Relaxed structures: amorphous SiO2/HfO2 with an oxide layer of 75% Pa and 25% Zr

Each slab has the added oxide between SiO2 below and HfO2 above. Learned potentials melted, quenched and relaxed it. DFT then relaxed only its middle, for up to 12 steps.

A slab (Hf24O115Pa6Si24Zr2), relaxed in r2SCAN:
171
Lattice="10.5 0 0 0 10.5 0 0 0 29" pbc="T T F"
O 6.755 5.609 5.027
O 3.919 6.022 5.018
O 9.316 6.219 5.035
O 10.026 8.776 5.034
O 8.464 3.611 5.202
O 1.366 6.71 5.2
O 8.96 0.891 5.416
Si 8.218 5.173 5.601
Si 10.4 7.28 5.602
O 2.693 2.35 5.714
Si 5.292 5.45 5.701
O 5.055 3.831 5.769
O 0.951 0.298 5.882
Si 9.948 10.167 5.884
Si 8.991 2.382 6.121
Si 2.692 6.386 6.052
O 4.995 1.237 6.409
Si 4.161 2.634 6.386
O 0.071 2.704 6.393
Si 1.38 1.749 6.48
O 3.12 7.67 6.946
O 5.299 9.043 7.02
O 2.547 5.173 7.145
O 5.401 6.365 7.068
O 8.339 5.241 7.22
O 10.437 7.407 7.233
O 9.418 9.768 7.382
Si 5.199 0.071 7.535
O 8.08 2.36 7.475
Si 4.609 7.704 7.603
O 3.86 3.095 7.908
O 1.715 1.569 8.043
O 6.625 0.3 8.243
Si 9.597 8.398 8.232
O 3.906 0.121 8.513
Si 3.162 4.442 8.473
O 8.208 7.57 8.502
Si 7.207 1.784 8.694
Si 8.342 5.941 8.661
O 6.134 3.016 8.887
Si 2.546 0.73 9.179
O 4.754 7.728 9.21
O 1.873 4.61 9.408
O 4.362 5.164 9.392
O 9.663 5.23 9.358
O 7.007 5.489 9.457
O 10.41 8.351 9.607
Si 5.889 4.383 9.711
O 1.822 9.936 9.788
O 7.941 1.584 10.093
Si 0.467 4.764 10.249
O 2.468 7.414 10.256
O 2.69 1.759 10.402
Si 4.005 6.963 10.417
Si 1.295 8.572 10.443
O 0.519 3.302 10.968
O 5.72 4.001 11.233
O 0.516 5.91 11.385
Si 1.845 2.545 11.593
Si 7.913 1.702 11.731
O 4.685 6.707 11.795
O 8.406 3.239 12.009
O 0.835 8.586 11.983
O 3.043 3.512 12.127
O 8.722 0.43 12.306
O 8.344 6.102 12.264
O 6.424 1.503 12.47
O 1.351 1.603 12.795
Si 8.25 4.575 12.914
Pa 4.972 3.14 12.98
Pa 10.191 7.027 12.973
O 3.316 10.053 13.269
O 6.807 4.568 13.643
O 6.303 8.658 13.66
O 9.634 4.706 13.8
Zr 7.678 10.161 13.89
O 1.442 6.107 13.991
O 9.122 8.698 13.973
Pa 5.633 6.771 14.06
Pa 2.038 0.277 14.39
O 4.423 4.809 14.418
O 3.98 2.175 14.537
O 3.715 7.484 14.725
O 8.113 1.422 14.812
O 1.178 8.527 14.902
Si 2.168 7.22 14.986
O 9.72 6.653 15.56
Pa 0.247 4.78 15.723
O 10.284 0.201 15.786
O 6.426 6.605 15.938
Si 9.194 1.432 15.981
O 9.885 2.908 15.95
Hf 9.621 8.648 16.039
O 7.795 9.686 16.023
O 1.968 3.523 16.167
Pa 4.205 3.645 16.24
O 6.133 3.065 16.255
O 2.622 0.07 16.366
O 1.896 6.405 16.366
O 8.586 1.405 17.527
O 3.693 2.216 17.762
O 8.266 4.843 17.819
O 8.481 8.095 17.753
O 0.463 8.447 17.811
O 5.688 4.821 17.993
O 0.508 4.856 18.041
Hf 7.007 6.555 18.037
O 5.893 8.403 18.024
Hf 7.147 10.011 17.985
O 6.116 1.229 18.148
Hf 7.051 3.14 18.111
O 3.091 4.891 18.099
O 3.053 8.283 18.071
Zr 1.875 10.025 18.116
O 0.867 1.417 18.185
Hf 1.963 6.627 18.417
Hf 1.893 3.17 18.468
O 8.577 10.108 19.427
Hf 9.801 1.328 19.49
Hf 4.611 1.423 19.527
Hf 9.557 4.831 19.512
Hf 9.681 8.302 19.5
Hf 4.521 8.425 19.522
O 3.349 10.323 19.467
O 8.566 3 19.579
Hf 4.458 4.884 19.627
O 8.511 6.576 19.691
O 5.886 3.157 19.914
O 3.349 6.626 19.902
O 5.861 6.603 19.875
O 0.568 6.685 19.929
O 3.269 3.116 19.983
O 0.528 3.167 20.013
O 0.56 10.037 19.956
O 5.824 10.073 20.01
O 4.692 1.365 21.64
O 9.942 1.37 21.638
O 4.696 4.866 21.64
O 9.945 4.872 21.639
O 4.698 8.371 21.643
O 9.949 8.364 21.641
O 1.967 1.365 21.834
O 7.217 1.367 21.837
O 1.971 4.866 21.836
O 7.221 4.867 21.834
O 1.976 8.365 21.834
O 7.223 8.364 21.836
Hf 0.853 3.116 22.121
Hf 6.103 3.117 22.124
Hf 0.855 6.617 22.125
Hf 6.107 6.615 22.125
Hf 0.856 10.114 22.121
Hf 6.104 10.114 22.125
Hf 3.438 1.364 23.223
Hf 8.688 1.366 23.222
Hf 3.438 4.863 23.224
Hf 8.69 4.866 23.224
Hf 3.442 8.364 23.226
Hf 8.692 8.365 23.224
O 4.73 3.115 23.593
O 9.98 3.118 23.59
O 4.733 6.613 23.594
O 9.984 6.616 23.596
O 2.291 10.114 23.65
O 4.733 10.117 23.598
O 9.982 10.118 23.589
O 2.289 3.113 23.65
O 7.54 3.118 23.651
O 2.292 6.616 23.654
O 7.543 6.615 23.653
O 7.542 10.114 23.651

A slab (Hf24O115Pa6Si24Zr2), relaxed in r2SCAN:
171
Lattice="10.5 0 0 0 10.5 0 0 0 30" pbc="T T F"
O 9.346 1.275 5.444
O 10.116 6.56 5.429
O 10.09 9.16 5.36
O 9.196 4.045 5.576
O 2.081 8.043 5.669
Si 0.441 7.893 5.941
O 7.469 5.895 6.11
Si 9.2 10.285 6.136
Si 9.087 5.543 6.221
O 7.614 9.796 6.232
O 4.703 9.292 6.26
O 5.853 1.203 6.426
Si 9.341 2.633 6.365
O 4.55 5.86 6.417
Si 3.198 8.731 6.742
Si 6.062 10.117 6.771
O 5.995 3.833 6.887
Si 6.083 5.442 6.883
O 8.076 2.392 7.345
O 0.166 2.857 7.267
O 2.293 9.936 7.336
Si 6.465 2.39 7.369
O 10.027 10.475 7.541
Si 3.392 6.002 7.618
O 0.282 7.858 7.583
O 1.754 5.787 7.684
O 9.614 5.577 7.798
O 3.493 7.612 7.894
Si 1.002 10.329 8.236
O 6.267 6.156 8.326
Si 0.398 6.431 8.393
O 6.15 9.936 8.388
O 3.85 4.76 8.588
O 1.461 1.271 8.817
Si 0.568 2.601 8.809
O 6.029 2.026 8.887
O 1.489 3.842 9.294
O 3.847 0.408 9.411
Si 5.465 0.576 9.358
O 1.48 9.41 9.545
Si 2.949 4.224 9.829
O 10.009 2.489 10.027
Si 6.539 6.325 9.962
O 0.121 6.532 9.972
O 8.048 5.851 10.31
Si 2.901 9.838 10.256
O 6.471 7.892 10.37
O 4.026 8.703 10.621
O 3.53 2.943 10.671
O 6.034 0.066 10.771
O 2.898 5.483 10.879
O 5.49 5.533 10.97
Si 9.485 6.006 11.06
Si 5.574 9.017 11.091
Si 10.32 3.018 11.559
O 9.93 4.569 11.619
O 2.383 10.39 11.672
Si 4.151 5.526 11.943
O 1.37 2.934 12.104
Si 2.998 2.89 12.239
O 9.427 6.927 12.391
O 9.366 2.14 12.508
O 5.706 9.115 12.669
O 3.829 4.171 12.856
O 4.186 6.717 13.013
O 8.827 9.562 12.958
Si 2.567 0.158 13.236
O 3.334 1.626 13.211
Pa 8.333 0.838 13.823
O 1.147 0.135 14.015
O 7.098 7.588 14.072
Hf 4.974 8.135 14.133
O 3.352 9.481 14.099
Pa 9.01 7.887 14.244
O 6.253 0.817 14.704
O 0.791 7.652 14.8
O 8.841 2.026 15.36
O 8.841 9.951 15.515
O 5.306 3.178 15.632
O 5.294 6.613 15.707
Hf 1.52 9.527 15.688
O 3.062 0.714 16.137
O 2.124 4.245 16.137
O 5.636 9.082 16.065
Pa 5.22 0.989 16.409
O 9.691 5.721 16.498
Pa 4.529 4.653 16.631
Pa 1.274 6.338 16.591
O 7.671 7.342 16.632
O 0.609 0.493 16.694
Si 6.073 7.662 16.722
O 2.834 8.297 16.665
Zr 1.81 2.209 16.972
Zr 9.122 0.95 17.053
O 0.263 8.264 17.084
O 6.994 1.72 17.446
Si 8.377 6.057 17.412
O 7.188 4.928 17.484
O 3.375 6.035 17.499
O 10.344 2.63 17.565
O 3.819 2.67 17.605
O 5.529 7.476 18.241
O 4.694 10.179 18.646
Pa 3.544 8.297 18.717
O 9.199 9.975 18.731
O 1.47 6.863 18.77
O 8.906 6.863 18.753
O 1.891 1.74 19.008
Hf 7.092 3.337 18.963
O 5.15 4.462 18.975
Hf 10.43 8.317 19.127
O 1.729 9.451 19.082
O 1.771 4.203 19.21
O 8.933 4.381 19.184
O 8.53 1.958 19.529
Hf 10.486 3.041 19.563
Hf 3.619 2.98 19.654
O 5.592 2.103 19.807
O 3.612 6.8 20.343
Hf 1.797 0.334 20.59
Hf 5.179 0.299 20.562
Hf 8.877 0.296 20.574
Hf 1.735 5.71 20.554
Hf 5.393 5.725 20.627
Hf 8.741 5.806 20.624
O 6.995 6.813 20.727
O 10.497 6.895 20.751
O 0.121 1.519 20.871
O 7 4.256 20.943
O 3.455 1.506 20.982
O 3.571 9.484 20.986
O 10.486 9.505 21.003
O 7.025 10.015 20.974
O 0.062 4.381 21.126
O 3.55 4.38 21.115
O 1.777 0.229 22.714
O 5.288 0.224 22.719
O 8.788 0.228 22.716
O 1.772 5.477 22.712
O 5.288 5.474 22.713
O 8.776 5.479 22.714
O 5.28 2.948 22.903
O 1.777 2.953 22.905
O 8.778 2.952 22.907
O 1.783 8.203 22.901
O 5.285 8.2 22.906
O 8.784 8.202 22.912
Hf 0.026 4.071 23.195
Hf 3.529 4.067 23.192
Hf 7.029 4.071 23.197
Hf 0.033 9.323 23.198
Hf 3.533 9.319 23.198
Hf 7.036 9.319 23.201
Hf 1.778 1.486 24.297
Hf 5.281 1.486 24.298
Hf 8.78 1.486 24.298
Hf 1.78 6.737 24.291
Hf 5.282 6.733 24.295
Hf 8.782 6.734 24.299
O 0.033 0.195 24.672
O 3.53 0.194 24.665
O 7.037 0.196 24.669
O 0.028 2.638 24.725
O 3.529 2.635 24.723
O 7.026 2.637 24.727
O 0.027 5.445 24.667
O 3.53 5.444 24.657
O 7.031 5.444 24.671
O 0.036 7.886 24.725
O 3.53 7.884 24.723
O 7.03 7.886 24.728

A slab (Hf24O115Pa6Si24Zr2), relaxed in r2SCAN:
171
Lattice="10.5 0 0 0 10.5 0 0 0 30" pbc="T T F"
O 8.869 8.301 5.495
O 10.175 5.834 5.616
O 6.502 7.397 5.742
O 6.655 10.052 5.745
O 0.759 0.532 5.752
O 0.396 3.266 5.798
O 6.299 2.237 5.881
O 8.28 4 5.896
O 0.887 8.255 6.056
Si 7.415 8.677 6.139
Si 10.03 7.358 6.182
Si 9.808 4.388 6.29
O 5.803 4.938 6.294
Si 6.811 3.659 6.488
Si 0.844 1.93 6.603
Si 6.358 0.833 6.726
Si 0.954 9.727 6.738
Si 6.037 6.415 6.937
O 2.39 1.992 7.166
O 4.859 0.7 7.442
O 2.43 9.941 7.406
O 7.738 0.859 7.624
O 4.779 7.23 7.579
O 9.678 7.114 7.746
O 10.222 1.77 7.802
O 7.6 8.695 7.781
O 10.159 9.803 7.76
Si 3.263 0.778 7.876
O 9.866 4.404 7.905
O 6.827 3.411 8.084
O 7.197 6.24 8.096
Si 9.21 0.554 8.271
Si 8.287 7.394 8.514
O 2.878 5.903 8.646
O 4.265 3.652 8.903
Si 3.914 7.117 8.922
Si 5.824 3.378 9.358
O 1.526 3.933 9.412
Si 10.406 4.095 9.377
O 3.111 0.982 9.464
Si 3.012 4.525 9.489
O 3.113 8.334 9.621
O 9.048 0.244 9.837
O 6.043 1.912 10
O 9.941 2.74 10.14
O 5.015 6.739 10.059
O 8.549 7.605 10.081
O 9.77 5.221 10.38
O 0.684 8.078 10.42
O 6.12 4.453 10.534
O 3.524 4.827 11.013
Si 2.19 8.402 10.978
Si 2.845 0.873 11.051
Si 5.023 5.52 11.116
Si 9.769 7.846 11.123
Si 8.669 0.086 11.392
Si 5.953 1.245 11.468
O 1.609 1.883 11.486
O 2.238 9.946 11.465
O 7.037 10.48 11.485
Si 0.068 2.411 11.601
O 4.351 0.972 11.726
Si 9.509 5.136 12.015
O 9.324 9.188 11.954
O 9.469 1.311 12.186
O 9.927 6.737 12.334
O 2.522 7.488 12.259
O 10.434 3.821 12.45
O 6.618 2.102 12.643
O 5.356 6.046 12.577
O 8.082 5.051 12.723
O 7.142 8.031 13.947
O 2.783 2.122 13.953
O 5.905 3.824 14.247
Pa 6.634 5.852 14.255
O 3.715 9.466 14.303
O 1.096 9.105 14.444
O 8.764 10.271 14.389
Pa 7.597 2.108 14.544
O 3.046 5.33 14.511
Pa 2.481 7.358 14.489
Pa 9.438 8.456 14.642
Hf 5.633 9.124 14.788
Zr 2.315 0.472 14.891
O 6.271 0.551 15.08
O 4.932 7.227 15.139
Pa 3.921 3.496 15.189
O 8.771 3.698 15.16
O 0.461 6.608 15.183
O 8.279 6.302 15.558
O 0.631 1.162 15.841
O 3.668 1.212 16.164
O 8.466 1.377 16.492
O 6.074 2.621 16.484
O 5.312 5.159 16.457
Pa 9.764 5.075 16.602
O 2.883 7.902 16.615
O 2.622 3.5 16.748
O 9.321 8.514 16.677
O 5.854 9.047 16.752
Si 10.04 1.466 17.001
Zr 6.452 0.685 17.318
Hf 4.869 7.129 17.342
O 10.318 2.974 17.617
Hf 3.118 1.955 18.008
Hf 6.215 3.94 18.014
O 8.089 4.811 18.088
O 10.192 0.364 18.17
O 0.335 5.36 18.247
O 2.375 10.463 18.267
Hf 2.4 8.415 18.508
O 4.827 0.977 18.577
Hf 9.176 8.878 18.636
O 7.669 10.252 18.57
O 3.289 6.466 18.674
O 4.327 3.578 18.767
O 5.854 6.058 18.77
O 7.056 2.233 18.887
O 4.424 8.633 18.919
O 0.576 8.582 19.153
O 1.782 2.096 19.52
O 8.252 7.421 19.487
Hf 0.455 3.728 19.629
Hf 0.784 0.335 19.948
Hf 4.095 5.19 19.983
Hf 4.394 10.232 20.043
Hf 7.755 5.669 20.051
Hf 8.016 1.016 20.194
O 9.799 2.01 20.211
O 2.296 4.484 20.502
O 9.415 9.961 20.522
O 6.073 4.524 20.574
O 9.414 4.627 20.554
O 2.471 9.7 20.607
O 6.2 10.088 20.656
O 0.74 0.57 22.202
O 4.244 0.565 22.201
O 7.748 0.569 22.205
O 0.744 5.82 22.214
O 4.246 5.815 22.21
O 7.751 5.818 22.209
O 0.747 3.293 22.41
O 4.244 3.289 22.399
O 7.749 3.292 22.404
O 0.748 8.54 22.402
O 4.249 8.538 22.396
O 7.752 8.54 22.399
Hf 2.497 4.407 22.697
Hf 5.996 4.406 22.691
Hf 9.498 4.409 22.698
Hf 2.498 9.655 22.681
Hf 6 9.656 22.685
Hf 9.499 9.659 22.688
Hf 0.746 1.817 23.792
Hf 4.244 1.817 23.787
Hf 7.746 1.82 23.791
Hf 0.749 7.074 23.797
Hf 4.25 7.071 23.791
Hf 7.751 7.072 23.792
O 2.494 0.524 24.152
O 5.995 0.525 24.158
O 9.496 0.527 24.162
O 2.498 2.966 24.224
O 5.993 2.966 24.214
O 9.495 2.968 24.224
O 2.498 5.779 24.168
O 6.001 5.776 24.162
O 9.498 5.779 24.172
O 2.501 8.221 24.215
O 6 8.218 24.213
O 9.5 8.223 24.219

A slab (Hf24O115Pa6Si24Zr2), relaxed in r2SCAN:
171
Lattice="10.5 0 0 0 10.5 0 0 0 30" pbc="T T F"
O 4.819 0.511 5.408
O 2.461 5.691 5.572
O 5.513 8.206 5.56
O 10.147 10.12 5.648
O 2.208 0.648 5.736
O 5.112 5.533 5.749
O 7.657 6.452 5.713
O 1.726 8.403 5.675
O 7.354 10.024 5.676
O 3.628 3.132 5.762
O 10.402 6.494 5.942
Si 5.764 9.775 6.003
Si 3.611 1.467 6.085
Si 3.704 4.766 6.175
Si 6.106 6.777 6.152
Si 1.471 6.856 6.209
Si 1.202 9.896 6.155
Si 8.765 9.824 6.493
Si 8.962 6.721 6.684
O 8.879 8.307 7.089
O 5.441 9.821 7.61
O 8.666 0.412 7.682
O 3.866 1.414 7.685
O 8.414 3.063 7.83
O 3.632 4.993 7.795
O 1.766 6.825 7.818
O 6.324 6.992 7.757
O 1.096 9.805 7.759
O 8.94 5.704 7.963
Si 5.03 0.634 8.502
Si 7.987 1.631 8.479
O 6.371 1.542 8.552
Si 3.048 6.274 8.64
Si 8.961 4.293 8.76
O 4.09 7.516 8.838
O 0.04 3.918 9.121
Si 5.672 7.385 9.18
Si 0.871 10.088 9.335
O 0.767 1.211 9.545
O 8.811 1.801 9.89
O 4.497 0.419 9.978
Si 10.346 2.462 10.017
O 6.2 6.116 10.035
O 10.175 9.204 10.009
O 2.682 5.728 10.109
O 2.215 9.569 10.06
O 8.236 4.546 10.18
O 6.055 8.606 10.192
O 8.571 7.183 10.697
Si 7.602 5.892 10.8
Si 3.342 10.298 10.928
Si 9.671 8.261 11.249
O 10.476 2.922 11.551
O 2.723 3.554 11.579
Si 3.066 5.127 11.552
O 2.649 0.931 11.806
Si 5.676 8.913 11.772
O 4.613 5.371 11.935
O 0.363 7.375 11.9
O 4.083 9.217 11.86
O 7.219 5.548 12.342
O 6.563 10.12 12.315
O 9.101 9.167 12.449
Si 2.875 2.309 12.612
O 2.258 5.87 12.72
O 5.817 7.635 12.797
Si 5.745 6.019 12.883
O 4.424 2.368 13.121
O 7.719 2.935 13.138
Si 0.868 6.526 13.174
Zr 9.664 3.325 13.273
Zr 8.099 10.421 13.584
O 10.348 5.32 13.687
O 9.623 1.263 13.752
O 1.744 2.281 13.772
O 5.551 5.337 14.344
Pa 6.02 2.969 14.364
O 1.058 7.317 14.574
O 6.282 0.73 14.776
Hf 0.635 1.355 15.213
O 10.213 3.32 15.375
O 8.036 9.469 15.359
O 3.964 7.726 15.549
O 4.375 3.295 15.639
O 2.283 5.263 15.8
O 0.677 9.903 15.792
Hf 0.315 5.841 15.962
O 3.689 0.011 16.082
O 7.326 3.128 16.08
Pa 5.779 9.801 16.246
O 8.786 5.513 16.271
Pa 4.166 5.592 16.36
Pa 2.316 8.636 16.502
O 9.454 1.051 16.648
O 1.768 1.987 16.63
O 0.268 7.667 16.929
Hf 3.669 2.013 17.048
O 6.185 5.895 17.02
Hf 9.412 9.319 16.992
Pa 9.089 3.059 17.226
Si 7.758 6.28 17.262
O 8.038 7.838 17.371
O 5.521 1.103 17.506
O 5.13 8.702 17.754
O 0.509 5.038 17.863
O 3.024 6.957 17.913
O 4.372 4.042 18.025
O 2.375 9.541 18.492
O 7.887 5.469 18.7
O 7.645 10.153 18.664
O 2.821 1.83 18.841
O 10.185 9.693 18.839
O 10.397 2.353 18.889
O 7.738 2.676 18.929
Hf 1.082 0.678 19.337
Hf 5.993 4.537 19.259
Hf 6.204 0.9 19.424
Hf 1.065 5.643 19.684
Pa 3.962 8.148 19.661
O 5.192 6.214 19.782
O 10.209 7.025 19.981
O 5.275 2.712 20.102
O 4.933 10.045 20.056
Hf 8.746 9.711 20.366
O 10.024 4.481 20.52
Hf 3.327 2.646 20.567
Hf 9.075 2.637 20.553
Hf 8.6 6.108 20.579
O 2.337 7.369 20.592
O 10.056 0.792 20.784
O 2.265 4.29 20.782
O 7.756 7.936 20.912
O 7.541 0.852 20.98
O 2.175 0.991 21
O 7.401 4.343 20.962
O 3.489 2.571 22.623
O 8.742 2.572 22.64
O 3.485 6.07 22.622
O 8.737 6.075 22.64
O 3.491 9.584 22.624
O 8.746 9.581 22.641
O 0.96 2.572 22.827
O 6.216 2.574 22.833
O 0.957 6.071 22.823
O 6.211 6.076 22.826
O 0.963 9.573 22.828
O 6.217 9.577 22.832
Hf 2.077 0.824 23.109
Hf 7.331 0.825 23.126
Hf 2.073 4.322 23.106
Hf 7.327 4.324 23.122
Hf 2.072 7.822 23.105
Hf 7.326 7.825 23.123
Hf 4.737 2.573 24.213
Hf 9.994 2.569 24.223
Hf 4.735 6.073 24.211
Hf 9.991 6.07 24.222
Hf 4.739 9.577 24.211
Hf 9.996 9.572 24.224
O 0.643 0.821 24.644
O 3.446 0.828 24.584
O 5.886 0.824 24.645
O 8.7 0.824 24.602
O 0.639 4.321 24.641
O 3.442 4.325 24.58
O 5.882 4.326 24.641
O 8.696 4.323 24.596
O 0.639 7.818 24.639
O 3.443 7.826 24.574
O 5.882 7.824 24.642
O 8.697 7.824 24.597

A slab (Hf24O115Pa6Si24Zr2), relaxed in r2SCAN:
171
Lattice="10.5 0 0 0 10.5 0 0 0 29" pbc="T T F"
O 3.032 5.545 5.016
O 3.666 2.724 5.092
O 1.016 7.548 5.05
O 10.329 9.98 5.241
O 8.821 7.913 5.317
O 6.169 8.656 5.441
O 4.324 0.111 5.477
O 1.853 0.997 5.624
O 9.912 2.078 5.737
O 6.963 6.157 5.681
Si 2.386 6.914 5.698
O 3.54 8.05 5.678
Si 10.304 8.427 5.719
Si 3.625 4.202 5.782
Si 3.38 1.358 5.944
Si 7.364 7.682 5.984
Si 4.714 9.126 6.022
Si 0.332 0.782 6.059
O 5.187 4.408 6.149
O 7.902 3.769 6.169
O 10.488 4.592 6.461
Si 6.7 4.818 6.527
Si 9.413 3.357 6.604
O 2.556 3.998 7.005
O 1.871 6.428 7.181
O 10.494 8.426 7.349
Si 1.29 4.928 7.417
O 3.558 1.579 7.551
O 7.48 7.823 7.584
O 4.841 9.188 7.623
O 0.295 0.471 7.663
O 6.757 5.049 8.138
O 9.469 2.91 8.165
Si 10.331 9.633 8.438
O 8.745 9.856 8.722
O 4.723 3.605 8.765
Si 4.233 2.034 8.927
O 0.874 4.57 8.932
Si 7.84 8.54 8.975
Si 5.133 9.701 9.12
O 5.331 0.823 9.171
Si 10.005 3.822 9.413
Si 6.07 4.277 9.373
O 6.475 8.996 9.694
O 0.578 9.339 9.829
O 9.024 5.018 9.894
O 8.797 7.595 9.855
O 7.012 3.078 9.954
O 3.919 9.186 10.066
O 3.293 1.964 10.253
O 5.75 5.243 10.644
O 10.229 2.874 10.669
Si 9.059 6.337 10.819
Si 0.543 9.617 11.419
Si 6.928 2.634 11.522
O 10.494 6.413 11.623
O 0.127 0.617 11.736
Si 3.616 9.282 11.652
O 8.14 1.599 11.813
Si 3.85 1.765 11.78
O 5.379 2.316 11.823
O 7.783 6.37 11.821
Si 9.742 1.949 11.886
O 2.024 9.272 11.947
Si 6.556 5.36 12.067
O 4.101 0.221 12.165
O 7.237 3.932 12.449
O 10.098 8.747 12.419
O 4.287 8.129 12.55
O 2.736 2.37 12.783
Si 0.075 7.293 13.02
O 10.171 2.612 13.288
O 5.58 5.707 13.32
O 9.447 6.576 13.914
O 1.271 7.644 14.104
O 7.194 7.957 14.094
O 1.707 4.631 14.217
Pa 5.268 7.727 14.395
O 4.907 2.502 14.548
Pa 1.43 2.603 14.471
O 5.139 9.83 14.55
O 0.057 0.587 15.269
O 2.734 0.763 15.289
Pa 5.146 4.491 15.438
Pa 1.55 9.512 15.442
O 3.746 6.109 15.464
O 7.179 0.886 15.598
Pa 8.549 7.038 15.696
Pa 5.09 0.907 15.776
O 6.534 6.184 15.842
Zr 1.693 5.427 16.004
O 6.702 3.436 16.244
O 0.479 3.486 16.183
O 3.277 8.685 16.181
Hf 8.806 0.18 16.335
O 3.241 3.631 16.291
O 10.088 8.818 16.3
O 10.364 6.13 16.374
O 7.417 8.891 16.441
O 8.915 1.812 17.685
O 5.06 2.036 17.9
O 1.572 9.859 17.925
O 5.141 9.948 17.945
O 5.163 4.595 18.042
O 1.694 7.33 18.002
O 1.707 2.093 18.106
O 8.652 4.428 18.125
O 1.717 4.681 18.077
O 8.635 7.279 18.077
O 5.157 7.397 18.079
Hf 6.898 3.346 18.223
Hf 10.46 3.259 18.188
Hf 3.438 8.489 18.294
O 8.771 9.851 18.255
Hf 3.37 3.275 18.365
Hf 10.444 8.45 18.422
Zr 6.869 8.524 18.385
Hf 1.679 0.674 19.567
Hf 5.161 0.687 19.566
O 6.974 1.8 19.583
Hf 8.666 5.835 19.601
Hf 5.172 5.945 19.596
Hf 1.673 5.952 19.638
Hf 8.73 0.754 19.655
O 10.411 1.829 19.794
O 6.929 7.008 19.849
O 3.414 7.052 19.824
O 3.454 1.786 19.856
O 10.407 7.021 19.856
O 3.406 9.761 19.95
O 3.415 4.519 20.035
O 6.886 4.503 20.016
O 10.455 4.498 19.986
O 6.864 9.796 20.035
O 0.013 9.75 20.052
O 1.671 0.397 21.707
O 5.178 0.399 21.702
O 8.681 0.393 21.711
O 1.667 5.644 21.708
O 5.176 5.644 21.704
O 8.673 5.643 21.707
O 1.671 3.12 21.896
O 5.174 3.122 21.897
O 8.672 3.115 21.897
O 1.675 8.372 21.899
O 5.179 8.374 21.887
O 8.681 8.369 21.899
Hf 3.422 4.24 22.189
Hf 6.925 4.24 22.191
Hf 10.421 4.239 22.189
Hf 3.428 9.491 22.186
Hf 6.932 9.492 22.186
Hf 10.428 9.492 22.197
Hf 1.674 1.655 23.288
Hf 5.175 1.657 23.286
Hf 8.674 1.655 23.292
Hf 1.672 6.906 23.288
Hf 5.175 6.909 23.281
Hf 8.674 6.904 23.289
O 3.43 0.367 23.653
O 6.926 0.368 23.655
O 10.429 0.366 23.668
O 3.423 2.808 23.716
O 6.923 2.809 23.721
O 10.422 2.807 23.717
O 3.423 5.619 23.654
O 6.926 5.618 23.66
O 10.422 5.615 23.66
O 3.429 8.058 23.71
O 6.923 8.059 23.711
O 10.425 8.057 23.724
